Relaxed point defects in SmAlO3 (R-3c)

Each is one defect in a periodic cell, named by the atoms that it adds and removes. Nearby atoms may have rearranged, and its site needn't be the most stable one. Unless it was free, the lattice is the bulk crystal's, which may come from another functional.

One interstitial H atom (Al4HO12Sm4, net moment 1 μB), relaxed in r2SCAN with the lattice free:
21
Lattice="-5.2765 0.006 -0.0145 2.633 4.5825 0.0126 10.5229 6.092 -8.731" pbc="T T T"
O 10.531 7.773 -7.893
O 6.779 5.508 -7.841
Sm 7.986 7.619 -7.825
O 4.115 5.375 -7.385
Al 7.841 4.588 -6.575
H 6.607 7.407 -6.294
O 8.957 8.308 -5.789
Sm 5.209 6.01 -5.425
O 3.677 3.744 -5.203
O 2.457 5.946 -5.244
Al 2.625 7.609 -4.366
O 1.531 2.429 -3.455
O 5.427 4.682 -3.456
Sm 2.581 4.59 -3.257
O -1.106 2.353 -2.988
Al 5.279 6.103 -2.215
O 3.782 5.297 -1.38
Sm 0.023 3.055 -1.089
O -2.743 2.944 -0.977
O 1.137 5.138 -1.028
Al -2.62 4.591 -0.023
